Relaxed structures: amorphous SiO2/HfO2 with an oxide layer of 50% B and 50% Pb

Each slab has the added oxide between SiO2 below and HfO2 above. Learned potentials melted, quenched and relaxed it. DFT then relaxed only its middle, for up to 12 steps.

A slab (B4Hf24O106Pb4Si24), relaxed in r2SCAN:
162
Lattice="10.5 0 0 0 10.5 0 0 0 29" pbc="T T F"
O 3.771 7.743 5.117
O 9.585 5.311 5.221
O 9.465 2.635 5.344
O 9.933 0.17 5.396
O 1.26 6.575 5.394
O 5.697 9.625 5.398
O 1.648 9.165 5.495
O 7.476 1.032 5.758
Si 2.315 7.725 5.814
O 9.752 8.157 5.774
O 6.062 6.858 5.889
Si 5.131 8.196 5.904
Si 10.224 6.617 5.959
Si 9.016 1.282 6.112
O 4.958 1.707 6.095
Si 9.757 3.975 6.149
Si 0.182 9.459 6.111
Si 6.038 0.501 6.221
O 5.662 4.224 6.463
O 0.708 3.971 6.866
Si 4.71 3.021 7.033
O 3.136 3.356 7.061
Si 5.891 5.716 7.063
O 8.655 4.036 7.338
O 2.402 7.455 7.424
O 9.818 6.382 7.531
O 4.741 8.423 7.475
O 9.345 1.273 7.732
O 0.458 9.829 7.687
O 6.136 0.165 7.781
Si 1.774 3.389 7.931
O 4.539 5.926 7.954
O 7.151 5.95 8.052
Si 8.667 5.42 8.172
Si 3.788 7.325 8.231
O 1.317 1.88 8.362
Si 0.189 0.711 8.521
O 5.104 2.772 8.577
O 7.731 8.544 8.553
Si 6.953 9.806 8.878
O 1.727 4.386 9.172
O 8.916 5.262 9.764
O 3.736 7.665 9.81
O 7.497 0.336 10.049
O 0.168 0.327 10.081
Si 4.94 2.944 10.201
O 5.459 9.599 10.334
O 2.785 10.054 10.279
O 3.413 3.153 10.633
Si 2.047 3.994 10.717
Si 3.957 8.996 10.699
O 5.79 4.15 10.893
O 5.408 1.622 10.984
Pb 9.415 2.516 11.03
Si 1.32 10.078 10.98
Si 6.316 0.319 11.179
Si 8.577 5.962 11.188
O 0.932 8.536 11.224
O 2.241 5.483 11.376
O 9.415 7.327 11.364
O 0.913 3.193 11.468
O 7.041 6.215 11.613
B 0.176 7.57 11.764
O 9.159 4.799 12.179
Si 6.058 5.043 12.238
O 3.929 8.739 12.29
O 1.446 0.376 12.355
B 1.797 5.858 12.572
O 6.693 0.011 12.664
O 0.769 6.769 12.764
O 9.746 10.422 13.028
O 4.802 5.548 13.075
B 0.482 0.331 13.342
O 8.865 2.503 13.294
O 6.937 4.259 13.385
Si 8.542 4.065 13.532
B 3.849 8.934 13.656
O 2.215 5.326 13.771
O 3.292 10.055 14.196
Pb 8.097 0.559 14.276
O 4.283 7.955 14.499
O 0.913 0.663 14.607
O 9.267 4.747 14.772
Hf 3.948 6.09 14.825
Hf 0.581 5.611 15.084
Si 2.161 10.401 15.318
O 10.129 7.32 15.59
O 1.562 9.031 15.956
O 2.329 6.289 16.108
O 0.989 4.2 16.368
O 2.733 0.783 16.52
O 4.72 5.328 16.53
Si 0.144 8.518 16.553
O 9.668 9.807 16.839
Hf 2.496 4.817 17.533
Pb 5.653 0.395 17.854
Pb 9.323 5.742 17.927
O 0.326 7.715 17.983
O 3.383 2.922 18.062
O 4.353 7.684 18.099
O 7.752 1.566 18.247
O 7.31 6.945 18.236
O 0.396 2.085 18.266
Hf 5.463 6.054 18.313
Hf 2.27 1.121 18.42
Hf 9.515 0.543 18.458
O 1.129 4.867 18.991
O 6.108 4.195 19.123
O 0.92 10.22 19.101
O 3.681 10.417 19.145
O 3.771 5.22 19.232
O 6.118 9.514 19.462
O 9.008 4.211 19.602
O 9.004 9.527 19.627
Hf 7.513 2.866 19.785
Hf 4.132 8.562 19.803
Hf 0.317 3.309 19.876
Hf 4.215 3.382 19.851
Hf 7.524 8.15 19.856
Hf 0.433 8.413 19.855
O 5.688 1.967 20.307
O 2.287 2.268 20.284
O 9.336 7.111 20.335
O 2.283 7.7 20.288
O 9.309 1.786 20.359
O 5.7 7.105 20.35
O 0.508 3.152 21.977
O 4.013 3.151 21.971
O 7.512 3.152 21.974
O 0.513 8.403 21.987
O 4.014 8.404 21.987
O 7.516 8.406 21.989
O 0.512 0.625 22.175
O 4.012 0.624 22.174
O 7.512 0.625 22.182
O 0.514 5.877 22.175
O 4.014 5.877 22.17
O 7.513 5.88 22.176
Hf 2.262 1.741 22.457
Hf 5.762 1.74 22.459
Hf 9.261 1.743 22.463
Hf 2.264 6.994 22.468
Hf 5.763 6.995 22.467
Hf 9.264 6.995 22.469
Hf 0.512 4.406 23.561
Hf 4.012 4.404 23.556
Hf 7.511 4.404 23.559
Hf 0.512 9.659 23.57
Hf 4.012 9.659 23.571
Hf 7.512 9.657 23.574
O 2.263 3.113 23.927
O 5.761 3.11 23.928
O 9.259 3.112 23.934
O 2.262 8.365 23.941
O 5.764 8.362 23.943
O 9.265 8.365 23.945
O 2.262 0.308 23.992
O 5.759 0.306 23.995
O 9.263 0.308 23.996
O 2.264 5.553 23.989
O 5.76 5.552 23.988
O 9.262 5.553 23.989

A slab (B4Hf24O106Pb4Si24), relaxed in r2SCAN:
162
Lattice="10.5 0 0 0 10.5 0 0 0 29" pbc="T T F"
O 0.125 0.099 5.159
O 0.422 7.996 5.217
O 2.744 9.601 5.366
O 8.546 9.056 5.463
O 8.246 1.367 5.584
Si 1.164 9.407 5.625
O 8.871 6.288 5.726
O 7.656 3.997 5.768
Si 9.131 0.048 5.866
Si 9.46 7.758 5.947
O 4.395 0.877 6.316
O 6.388 6.367 6.303
O 4.925 8.612 6.381
Si 7.702 5.45 6.502
Si 7.792 2.586 6.573
Si 3.871 9.848 6.551
O 3.899 6.18 7.023
O 3.931 3.467 7.127
Si 5.206 7.167 7.064
O 6.352 2.299 7.227
O 1.158 9.436 7.236
Si 4.771 2.083 7.359
O 9.299 10.493 7.495
O 9.624 7.905 7.582
O 8.867 2.793 7.784
Si 3.706 4.853 7.959
Si 10.282 9.322 8.043
O 7.91 5.144 8.108
O 3.472 9.816 8.139
O 5.641 7.363 8.629
O 2.251 5.004 8.658
O 4.45 1.598 8.872
Si 8.786 3.986 8.895
O 10.318 4.28 9.13
O 4.785 4.978 9.181
Si 3.806 0.25 9.446
O 10.292 9.487 9.642
Si 1.218 4.614 9.795
Si 5.197 6.382 9.903
O 8.031 3.517 10.204
O 2.588 0.744 10.365
O 8.363 0.809 10.545
O 0.242 1.47 10.492
O 4.827 10.057 10.494
O 0.849 5.951 10.623
Si 9.84 0.158 10.673
O 1.889 3.419 10.653
O 3.894 7.006 10.705
Si 1.676 1.866 11.12
O 6.292 6.024 11.066
Si 8.069 2.264 11.225
O 6.584 2.183 11.788
Si 0.479 6.304 12.132
Si 4.848 9.906 12.103
O 10.004 10.033 12.147
Si 3.363 7.321 12.218
O 9.176 2.639 12.386
O 9.829 7.403 12.428
O 6.288 9.223 12.405
O 3.64 8.89 12.537
Si 6.659 5.568 12.592
O 1.815 7.064 12.639
O 1.814 1.781 12.7
O 8.116 4.919 12.743
O 0.142 4.931 12.938
O 4.635 0.696 13.071
Si 9.849 8.85 13.217
Si 9.336 3.993 13.28
O 5.679 4.418 13.278
O 4.082 6.348 13.254
O 6.724 6.878 13.539
Hf 5.814 2.301 13.551
Si 6.874 8.465 13.697
O 8.396 8.907 13.962
O 0.5 8.996 14.326
Pb 2.307 0.568 14.393
O 7.277 1.952 14.708
Hf 4.102 5.011 14.658
O 9.378 3.634 14.861
O 2.15 4.778 15.016
O 5.949 8.923 14.959
O 4.508 2.994 15.064
Pb 0.837 7.084 15.496
O 1.658 2.567 15.944
B 1.548 3.956 15.955
O 4.615 6.282 16.05
O 2.823 7.909 16.014
Hf 8.363 2.633 16.298
B 4.068 7.513 16.283
B 6.04 8.839 16.305
O 6.768 4.006 16.519
O 7.737 6.882 16.577
Hf 5.2 2.632 16.974
B 8.153 8.124 16.977
O 4.93 8.418 16.998
O 7.212 9.135 16.979
O 6.817 1.438 17.134
O 1.107 4.439 17.171
O 3.795 1.33 17.5
O 9.377 8.286 17.521
O 3.761 3.961 17.705
Hf 7.365 5.413 17.809
O 9.207 1.239 17.881
O 8.917 4.127 17.854
Hf 2.061 2.722 17.995
O 1.68 0.841 18.672
Pb 2.209 7.647 18.834
O 5.786 5.699 18.904
Hf 7.28 1.138 19.05
O 5.791 2.749 19.082
O 5.66 10.482 19.279
Hf 3.822 0.723 19.438
O 0.344 6.373 19.402
Hf 10.357 0.884 19.5
O 0.561 2.92 19.45
Hf 9.966 4.579 19.501
Hf 9.553 8.046 19.516
Hf 4.466 4.4 19.552
Pb 5.586 8.203 19.6
O 0.43 9.368 19.676
O 8.339 6.069 19.754
O 8.286 9.731 19.931
O 3.193 2.654 19.965
O 3.221 5.955 20.006
O 3.266 9.422 20.011
O 8.464 2.433 20.073
O 4.396 0.837 21.625
O 9.648 0.838 21.636
O 4.396 4.344 21.63
O 9.648 4.34 21.637
O 4.396 7.836 21.627
O 9.649 7.835 21.637
O 1.869 0.837 21.823
O 7.121 0.838 21.826
O 1.867 4.34 21.817
O 7.122 4.339 21.827
O 1.866 7.834 21.823
O 7.12 7.838 21.829
Hf 2.985 2.59 22.105
Hf 8.238 2.588 22.117
Hf 2.987 6.088 22.109
Hf 8.238 6.09 22.12
Hf 2.984 9.586 22.107
Hf 8.236 9.588 22.119
Hf 0.404 0.836 23.218
Hf 5.646 0.837 23.211
Hf 0.404 4.337 23.218
Hf 5.65 4.338 23.214
Hf 0.401 7.835 23.221
Hf 5.646 7.838 23.215
O 1.551 2.59 23.634
O 4.353 2.589 23.579
O 6.795 2.588 23.638
O 9.608 2.588 23.591
O 1.55 6.083 23.641
O 4.352 6.097 23.588
O 6.794 6.086 23.642
O 9.606 6.094 23.597
O 1.551 9.585 23.64
O 4.353 9.589 23.58
O 6.795 9.588 23.642
O 9.609 9.589 23.59

A slab (B4Hf24O106Pb4Si24), relaxed in r2SCAN:
162
Lattice="10.5 0 0 0 10.5 0 0 0 29" pbc="T T F"
O 7.008 1.477 5.178
O 7.602 4.289 5.211
O 7.91 9.407 5.263
O 3.692 1.853 5.378
O 8.846 6.849 5.436
O 3.615 4.779 5.479
O 2.352 7.379 5.554
O 5.194 10.15 5.582
O 0.074 8.82 5.786
Si 6.789 10.482 5.822
Si 7.038 2.917 5.948
O 2.514 9.981 5.88
Si 9.007 8.393 5.989
Si 3.836 0.393 6.132
Si 3.943 3.288 6.133
Si 7.943 5.652 6.083
Si 2.973 6.073 6.301
Si 1.629 8.667 6.274
O 6.534 6.389 6.396
O 5.534 3.272 6.488
O 8.116 2.613 7.114
O 1.665 5.462 7.052
O 4.109 6.675 7.307
O 2.869 3.189 7.362
O 8.678 5.124 7.447
O 6.96 10.434 7.443
O 8.649 8.45 7.587
O 3.984 0.674 7.737
O 0.127 3.354 7.666
Si 5.672 6.67 7.727
Si 1.584 4.051 7.83
O 1.655 8.47 7.901
Si 9.042 3.619 7.962
O 6.181 8.06 8.422
Si 7.398 9.168 8.363
O 5.913 5.393 8.695
Si 3.759 0.758 9.312
Si 1.689 8.951 9.433
O 8.8 3.285 9.52
O 1.583 4.253 9.473
O 2.437 10.388 9.659
O 3.526 2.28 9.78
O 0.136 9.175 9.773
O 8.004 9.661 9.778
O 5.073 0.273 10.152
O 6.425 3.436 10.199
Si 5.802 4.907 10.209
O 2.486 7.939 10.415
Si 9.268 9.004 10.608
Si 7.822 2.843 10.734
O 8.797 7.438 10.673
O 4.337 4.63 10.82
O 0.238 2.243 10.86
Si 1.045 3.624 10.888
Si 3.803 3.124 11.137
O 6.633 5.904 11.133
O 7.302 1.37 11.215
Si 5.751 0.919 11.492
O 0.171 4.762 11.696
B 2.998 8.221 11.691
Si 7.735 6.876 11.752
O 4.384 8.143 11.837
O 2.376 3.354 11.85
O 4.821 2.18 12.011
O 8.332 3.539 12.102
O 9.624 9.553 12.081
Pb 0.765 0.718 12.325
O 6.963 8.074 12.483
Si 9.399 4.621 12.683
O 2.224 8.594 12.717
O 5.695 10.318 12.68
O 8.643 6.059 12.806
Si 5.519 8.707 12.835
Pb 0.316 7.993 13.68
O 9.628 1.12 14.048
O 9.729 4.24 14.2
O 5.228 8.286 14.376
Pb 7.882 2.273 15.027
O 0.786 9.729 15.109
Si 10.354 0.549 15.36
O 7.318 5.596 15.411
B 5.661 8.451 15.659
O 0.984 1.617 15.909
Hf 9.184 5.114 15.978
O 5.815 9.653 16.225
B 6.335 5.918 16.257
O 10.281 6.693 16.265
O 5.827 7.259 16.428
Pb 2.601 0.093 16.451
O 9.226 0.295 16.514
O 5.75 2.119 16.684
O 9.371 3.192 16.657
O 5.735 5.091 17.156
O 2.742 2.527 17.604
Hf 0.659 2.846 17.644
Hf 6.044 0.386 17.819
O 0.783 4.837 17.931
O 8.595 5.444 17.938
O 3.415 8.111 17.943
Hf 4.691 3.21 17.986
O 8.694 8.336 18.085
O 3.549 5.011 18.189
Hf 4.683 6.654 18.325
Hf 10.206 6.804 18.296
Hf 9.731 10.112 18.394
O 0.896 0.829 18.505
O 0.698 8.704 18.458
O 7.755 1.239 18.639
O 4.526 1.205 18.739
O 6.043 9.288 19.03
O 6.515 3.263 19.166
B 7.663 2.433 19.297
O 6.355 6.529 19.499
Hf 2.613 1.492 19.648
Hf 2.133 4.81 19.644
Hf 7.686 5.001 19.64
Hf 2.347 8.278 19.633
O 1.139 3.037 19.692
Hf 7.535 8.302 19.738
O 1.12 6.575 19.779
O 8.687 3.115 19.941
O 3.688 3.23 20.098
O 8.922 6.603 20.149
O 3.665 6.687 20.134
O 3.074 10.082 20.137
O 8.908 9.87 20.165
O 7.655 1.35 21.794
O 2.406 1.367 21.795
O 2.406 4.861 21.788
O 7.656 4.851 21.789
O 2.405 8.369 21.791
O 7.655 8.354 21.792
O 4.935 1.358 21.987
O 10.185 1.36 21.99
O 4.935 4.858 21.984
O 10.185 4.858 21.99
O 4.935 8.361 21.986
O 10.183 8.363 21.991
Hf 3.82 3.109 22.273
Hf 9.071 3.107 22.276
Hf 3.823 6.61 22.27
Hf 9.073 6.607 22.275
Hf 3.818 10.11 22.277
Hf 9.069 10.11 22.279
Hf 1.155 1.363 23.381
Hf 6.404 1.353 23.378
Hf 1.16 4.861 23.376
Hf 6.408 4.853 23.374
Hf 1.157 8.364 23.378
Hf 6.406 8.354 23.377
O 2.453 3.116 23.75
O 7.7 3.102 23.747
O 2.456 6.613 23.742
O 7.705 6.597 23.747
O 0.01 3.112 23.806
O 5.259 3.106 23.801
O 0.015 6.612 23.801
O 5.262 6.607 23.798
O 0.008 10.115 23.807
O 2.451 10.114 23.752
O 5.258 10.106 23.805
O 7.7 10.098 23.753

A slab (B4Hf24O106Pb4Si24), relaxed in r2SCAN:
162
Lattice="10.5 0 0 0 10.5 0 0 0 29" pbc="T T F"
O 0.666 5.363 5.091
O 9.705 2.914 5.173
O 4.953 0.424 5.532
O 2.442 7.147 5.461
O 10.183 0.298 5.6
O 7.594 1.298 5.611
O 0.193 8.203 5.698
O 2.316 9.972 5.698
Si 9.18 1.547 5.95
Si 10.303 4.247 5.907
O 4.221 5.457 5.939
Si 0.956 6.766 5.915
O 5.508 2.968 6.067
Si 6.073 1.426 6.214
O 6.653 5.391 6.205
O 4.506 8.368 6.16
Si 0.749 9.684 6.163
Si 3.874 9.891 6.235
O 9.153 5.271 6.366
Si 3.725 6.947 6.397
Si 5.353 4.503 6.584
O 0.578 3.699 7.228
Si 7.882 5.614 7.21
O 9.308 1.839 7.548
O 0.909 6.389 7.514
O 6.154 0.969 7.78
O 0.769 9.697 7.797
O 3.804 10.355 7.799
O 7.91 7.113 7.861
O 3.369 6.848 7.993
O 5.13 4.514 8.205
Si 10.492 2.656 8.324
O 7.689 4.542 8.431
Si 4.909 0.551 8.748
O 1.204 1.643 8.701
Si 2.011 6.292 8.7
Si 0.99 0.087 9.122
Si 6.316 4.75 9.29
O 4.381 1.923 9.434
O 2.247 4.833 9.432
Si 7.748 7.179 9.476
O 9.883 3.346 9.647
O 6.415 6.28 9.848
O 1.531 7.252 9.92
O 5.298 10.089 9.988
O 10.159 0.066 10.064
O 9.063 6.462 10.103
O 2.208 10.091 10.079
O 7.663 8.634 10.167
O 6.143 3.697 10.48
Si 4.934 2.659 10.769
Si 2.414 4.407 11.02
Si 10.013 3.409 11.266
O 3.678 3.472 11.356
Si 1.615 7.04 11.532
Si 10.023 0.418 11.65
O 1.088 3.658 11.556
Si 5.269 10.437 11.583
Si 9.213 6.251 11.707
Si 2.286 9.912 11.696
O 5.582 1.535 11.755
O 2.605 5.799 11.834
Si 7.77 8.815 11.796
O 9.576 1.966 11.878
O 9.124 4.626 11.916
O 0.167 6.75 12.168
O 2.185 8.379 12.193
O 8.922 9.877 12.214
O 3.771 10.307 12.193
O 1.009 0.213 12.315
O 6.34 9.44 12.287
O 8.118 7.301 12.366
Pb 5.888 3.543 14.732
O 3.405 4.234 14.969
O 4.728 6.229 15.089
Pb 3.619 8.526 15.143
B 3.48 5.546 15.237
O 3.193 0.452 15.281
O 5.469 10.254 15.33
B 4.492 0.724 15.527
O 2.418 6.347 15.669
O 7.862 2.487 15.778
O 7.767 5.123 15.842
O 8.366 0.129 15.963
B 8.723 1.437 16.043
O 4.852 1.972 16.011
Pb 2.172 2.503 16.086
O 0.301 4.568 16.099
O 9.932 1.872 16.544
Hf 6.27 6.189 16.486
O 7.639 7.842 16.525
Hf 9.122 3.871 16.804
Hf 6.838 9.704 16.755
O 5.438 4.338 16.912
O 5.085 8.255 17.103
Hf 1.104 6.04 17.245
O 0.047 7.695 17.601
O 6.208 0.766 17.984
Hf 5.219 2.645 18.048
O 9.452 5.525 18.099
O 3.355 1.884 18.218
O 2.973 6.527 18.253
Hf 8.685 7.495 18.314
O 6.782 6.331 18.443
O 7.124 3.337 18.744
O 1.395 4.542 18.776
Hf 4.127 8.12 18.841
O 7.755 9.313 18.777
O 2.69 9.47 18.784
O 9.543 3.084 18.875
Pb 10.264 0.81 19.069
O 4.701 4.149 19.532
B 8.263 2.984 19.603
Hf 3.23 0.596 19.773
Hf 2.982 5.312 19.845
Hf 6.603 0.136 19.881
Hf 6.484 5.067 19.919
Hf 10.113 5.033 19.956
O 4.991 9.497 20.004
O 8.169 1.628 20.218
O 8.672 6.719 20.244
O 1.511 1.477 20.321
O 5.053 1.56 20.254
O 4.73 6.658 20.279
O 1.284 6.381 20.416
O 8.294 4.098 20.545
O 3.135 0.264 21.973
O 6.633 0.268 21.972
O 10.132 0.266 21.977
O 3.135 5.515 21.97
O 6.634 5.517 21.963
O 10.141 5.517 21.959
O 3.138 2.791 22.163
O 6.638 2.795 22.16
O 10.14 2.791 22.162
O 3.139 8.042 22.169
O 6.636 8.045 22.163
O 10.138 8.046 22.156
Hf 1.387 6.928 22.448
Hf 8.387 6.932 22.442
Hf 1.388 1.676 22.456
Hf 4.888 1.677 22.452
Hf 8.386 1.679 22.457
Hf 4.888 6.929 22.453
Hf 6.639 4.267 23.548
Hf 10.14 4.268 23.546
Hf 3.139 4.262 23.553
Hf 3.138 9.514 23.558
Hf 6.638 9.516 23.556
Hf 10.137 9.511 23.557
O 1.387 0.308 23.932
O 4.885 0.308 23.927
O 8.381 0.312 23.934
O 1.382 5.56 23.923
O 4.891 5.557 23.925
O 8.389 5.563 23.913
O 1.39 3.118 23.978
O 4.889 3.116 23.976
O 8.389 3.122 23.976
O 1.384 8.366 23.977
O 4.89 8.366 23.984
O 8.39 8.368 23.974

A slab (B4Hf24O106Pb4Si24), relaxed in r2SCAN:
162
Lattice="10.5 0 0 0 10.5 0 0 0 29" pbc="T T F"
O 6.724 8.22 5.136
O 9.567 7.525 5.157
O 1.742 6.793 5.613
O 4.538 7.1 5.657
Si 8.147 7.855 5.925
Si 0.199 6.823 6.136
Si 5.357 8.448 6.074
O 7.968 3.675 6.306
O 10.166 5.298 6.385
Si 3.17 6.574 6.386
O 4.016 9.436 6.417
O 6.979 1.038 6.598
O 5.403 3.307 6.586
O 3.407 5.007 6.637
O 8.493 9.266 6.707
O 7.877 6.436 6.77
Si 6.842 2.643 6.934
Si 8.683 5.002 6.991
O 6.141 8.973 7.431
Si 7.304 10.127 7.419
O 0.11 7.643 7.538
Si 4.506 4.257 7.553
O 3.148 7.397 7.79
Si 3.329 9.028 7.865
O 1.824 9.548 8.114
O 6.963 2.756 8.544
O 5.345 5.358 8.466
O 3.683 3.305 8.564
O 8.854 4.557 8.565
Si 0.592 8.653 8.701
O 7.638 0.006 8.946
O 9.391 1.949 9.191
O 4.172 9.455 9.181
O 10.077 9.801 9.185
Si 8.332 3.19 9.348
Si 9.012 0.414 9.673
Si 4.012 2.887 10.116
Si 5.577 5.463 10.079
O 1.18 8.02 10.088
O 7.255 8.055 10.133
O 4.542 1.345 10.201
O 7.146 5.508 10.464
Si 4.148 10.3 10.542
O 4.914 6.865 10.63
O 4.992 4.063 10.683
O 8.098 3.168 10.965
Si 7.879 6.839 11.101
O 8.568 0.565 11.235
O 2.754 2.939 11.156
Si 5.936 8.068 11.153
O 2.667 10.113 11.157
Pb 0.925 5.783 11.34
O 9.396 6.647 11.422
Si 1.534 8.973 11.456
O 5.247 9.495 11.456
Si 8.233 1.94 12.049
O 0.265 9.64 12.068
O 6.86 7.367 12.342
O 2.164 7.752 12.349
Si 2.836 2.519 12.737
O 6.838 1.797 12.877
O 4.104 1.473 12.956
O 9.513 2.241 12.995
O 1.377 1.997 13.114
B 0.128 1.637 13.6
O 0.76 6.065 13.591
O 3.161 3.773 13.714
Si 5.513 1.678 13.818
Si 1.801 7.283 13.935
Pb 9.479 9.274 13.87
Pb 9.21 5.063 14.207
O 3.196 6.792 14.52
O 0.002 0.776 14.61
O 5.234 3.044 14.641
O 1.117 8.539 14.702
O 5.684 0.439 14.837
B 4.073 3.78 14.756
O 8.794 7.111 14.986
Pb 2.171 0.048 15.367
O 6.208 6.546 15.386
O 10.171 3.83 15.928
O 3.833 4.482 15.89
Si 7.501 7.328 15.899
O 4.286 8.974 16.008
O 7.038 8.962 15.991
O 7.783 3.424 16.099
Hf 4.344 6.534 16.095
Si 5.644 9.866 16.059
B 9.079 3.102 16.38
O 9.422 2.251 17.41
O 7.902 7.052 17.45
O 3.053 7.078 17.483
O 5.713 0.024 17.564
O 2.275 10.387 17.627
O 2.025 2.524 17.669
O 5.331 2.677 17.741
O 5.352 5.296 17.757
O 8.737 10.318 17.815
Hf 6.964 3.918 17.928
O 1.897 4.972 17.895
O 5.48 8.052 18.049
Hf 0.302 3.777 18.106
Hf 3.632 3.778 18.072
O 8.929 4.695 18.137
Hf 3.566 8.901 18.25
Hf 7.408 8.968 18.365
O 1.415 8.276 18.962
O 9.58 8.173 19.051
Hf 2.028 1.173 19.223
Hf 8.973 1.154 19.187
O 7.294 2.36 19.233
B 0.226 8.882 19.192
Hf 5.484 1.257 19.284
Hf 2.112 6.374 19.342
Hf 8.789 6.29 19.361
Hf 5.458 6.564 19.445
O 0.254 2.3 19.538
O 3.694 2.334 19.57
O 0.226 10.19 19.71
O 3.725 5.032 19.763
O 7.054 5.063 19.764
O 0.229 5.358 19.768
O 3.801 10.335 19.754
O 7.128 10.38 19.845
O 3.735 7.61 19.872
O 7.203 7.589 19.874
O 1.948 0.992 21.48
O 5.46 0.993 21.477
O 8.953 0.999 21.477
O 1.957 6.242 21.472
O 5.452 6.244 21.475
O 8.952 6.247 21.472
O 1.954 3.712 21.668
O 5.453 3.715 21.665
O 8.953 3.719 21.672
O 1.951 8.964 21.67
O 5.452 8.966 21.674
O 8.952 8.97 21.669
Hf 0.204 4.831 21.955
Hf 3.703 4.83 21.956
Hf 7.202 4.833 21.955
Hf 0.202 10.084 21.961
Hf 3.702 10.079 21.96
Hf 7.202 10.085 21.962
Hf 1.952 2.245 23.063
Hf 5.454 2.247 23.059
Hf 8.953 2.246 23.064
Hf 1.951 7.492 23.058
Hf 5.452 7.494 23.061
Hf 8.951 7.497 23.057
O 3.705 0.95 23.43
O 0.2 0.951 23.438
O 7.207 0.952 23.438
O 0.205 6.2 23.427
O 3.703 6.198 23.43
O 7.201 6.201 23.429
O 0.204 3.394 23.487
O 3.703 3.392 23.485
O 7.2 3.395 23.484
O 0.2 8.642 23.485
O 3.699 8.64 23.489
O 7.202 8.643 23.487

A slab (B4Hf24O106Pb4Si24), relaxed in r2SCAN:
162
Lattice="10.5 0 0 0 10.5 0 0 0 29" pbc="T T F"
O 8.241 4.316 5.154
O 5.349 4.508 5.286
O 0.232 5.026 5.273
O 10.277 2.437 5.675
O 2.716 5.594 5.687
O 0.695 7.567 5.743
Si 9.689 3.949 5.859
O 0.072 10.287 5.922
Si 6.854 4.629 5.968
O 8.18 1.117 6.115
Si 1.188 6.043 6.09
O 2.595 9.152 6.102
Si 3.985 4.705 6.212
O 5.634 1.477 6.335
Si 0.996 9.025 6.41
Si 9.772 1.103 6.473
O 3.477 3.138 6.45
O 6.851 6.189 6.478
O 5.046 8.304 6.915
Si 7.044 1.832 7.03
Si 4.295 1.884 7.148
O 6.988 3.467 7.12
Si 3.743 9.258 7.251
Si 5.669 6.847 7.418
O 3.729 0.395 7.465
O 9.613 4.097 7.486
O 4.532 5.652 7.462
O 0.929 5.877 7.702
O 0.747 9.041 8.021
O 9.845 1.242 8.125
O 7.288 1.22 8.526
O 4.702 2.615 8.532
Si 10.188 5.199 8.525
O 8.213 8.941 8.527
O 3.22 8.6 8.645
O 8.946 6.193 8.809
O 6.398 7.083 8.843
Si 7.958 7.441 9.201
Si 1.731 8.964 9.293
Si 7.825 10.381 9.297
Si 10.489 0.894 9.617
O 0.316 4.704 9.894
O 1.322 10.448 9.862
O 2.744 3.554 10.043
Si 4.14 2.699 10.069
O 9.13 0.226 10.216
O 6.626 9.941 10.309
O 0.41 2.236 10.354
O 1.431 7.834 10.387
Si 1.222 3.607 10.697
O 3.838 1.27 10.789
O 7.861 7.671 10.825
O 5.282 3.41 11.01
Pb 4.681 6.067 11.532
Si 7.015 8.899 11.489
Si 1.546 7.566 12.006
O 1.25 3.923 12.238
O 5.687 8.352 12.255
Si 3.663 1.085 12.411
O 2.745 6.621 12.443
O 0.045 7.094 12.484
O 7.856 9.704 12.581
O 10.474 10.453 12.616
Si 5.489 3.267 12.687
O 1.885 9.03 12.664
B 1.325 10.265 12.697
O 2.107 0.872 12.792
O 4.542 10.326 12.857
O 6.688 2.251 13.121
O 4.127 2.46 13.124
O 5.618 4.789 13.184
B 5.144 9.198 13.286
Si 9.129 10.16 13.437
Pb 10.195 3.612 13.782
Si 9.932 7.154 13.99
O 8.792 1.057 14.178
O 8.768 6.083 14.287
O 9.429 8.786 14.33
O 5.293 8.825 14.548
Si 7.374 1.877 14.595
O 0.615 7.169 15.066
O 7.731 3.341 15.187
Pb 3.05 7.499 15.441
O 6.614 0.807 15.516
Hf 7.2 5.393 15.694
O 1.718 9.529 15.902
O 1.143 1.967 16.026
O 0.305 4.248 16.017
O 5.382 4.983 16.209
O 6.95 7.322 16.332
Hf 6.277 9.353 16.299
Hf 10.35 8.739 16.381
B 0.442 2.967 16.559
O 4.42 0.275 16.744
O 8.459 9.567 16.679
Hf 2.454 0.635 17.015
O 2.928 6.048 17.348
O 4.609 8.316 17.32
O 3.622 2.583 17.364
O 8.077 4.827 17.463
O 10.178 7.085 17.482
Hf 4.195 4.418 17.67
O 10.257 2.904 17.78
Hf 10.077 5.193 17.777
O 0.116 10.111 17.864
Hf 5.328 1.449 18.145
O 7.451 1.572 18.416
B 3.844 8.695 18.401
O 2.789 9.556 18.383
O 6.544 9.688 18.363
O 5.851 3.547 18.579
Hf 8.557 10.278 18.612
Pb 6.446 7.362 18.84
O 1.77 1.28 18.958
O 1.221 4.727 19.008
Hf 7.725 3.375 19.066
Hf 2.42 6.37 19.273
Hf 0.734 2.784 19.577
O 3.924 5.018 19.634
O 4.063 7.962 19.564
Hf 1.011 9.784 19.643
O 4.449 1.185 19.74
O 9.325 4.5 19.676
O 1.27 7.919 19.658
O 9.275 8.804 19.693
O 9.681 1.323 19.779
O 2.603 3.032 21.335
O 7.852 3.026 21.336
O 2.601 6.527 21.335
O 7.851 6.529 21.335
O 2.6 10.026 21.334
O 7.851 10.028 21.336
O 5.13 3.027 21.533
O 10.382 3.027 21.531
O 5.13 6.529 21.53
O 10.38 6.523 21.532
O 5.131 10.028 21.532
O 10.378 10.026 21.532
Hf 4.019 1.277 21.816
Hf 9.267 1.277 21.818
Hf 4.016 4.778 21.818
Hf 9.267 4.775 21.819
Hf 4.016 8.278 21.817
Hf 9.266 8.274 21.817
Hf 1.354 3.026 22.922
Hf 6.604 3.027 22.922
Hf 1.354 6.524 22.922
Hf 6.602 6.527 22.921
Hf 1.353 10.025 22.919
Hf 6.604 10.027 22.923
O 0.209 1.277 23.345
O 2.651 1.278 23.287
O 5.458 1.277 23.347
O 7.901 1.28 23.293
O 0.207 4.775 23.348
O 2.65 4.78 23.294
O 5.457 4.779 23.346
O 7.898 4.778 23.29
O 0.209 8.275 23.342
O 2.651 8.277 23.292
O 5.459 8.28 23.345
O 7.902 8.277 23.294
